Relaxed crystal structures

NaNbO2 (P-6m2), relaxed in r2SCAN+rVV10:
{"group": "P-6m2", "cell": {"a": 2.947, "c": 5.774}, "sites": [["Nb", "1a", 0, 0, 0], ["Na", "1f", "2/3", "1/3", 0.5], ["O", "2h", "1/3", "2/3", 0.2257]]}

NaTaO2 (P-6m2), relaxed in r2SCAN+rVV10:
{"group": "P-6m2", "cell": {"a": 2.931, "c": 5.797}, "sites": [["Ta", "1a", 0, 0, 0], ["Na", "1f", "2/3", "1/3", 0.5], ["O", "2h", "1/3", "2/3", 0.2266]]}

KTaO2 (P-6m2), relaxed in r2SCAN+rVV10:
{"group": "P-6m2", "cell": {"a": 2.982, "c": 6.433}, "sites": [["Ta", "1a", 0, 0, 0], ["K", "1f", "2/3", "1/3", 0.5], ["O", "2h", "1/3", "2/3", 0.2007]]}
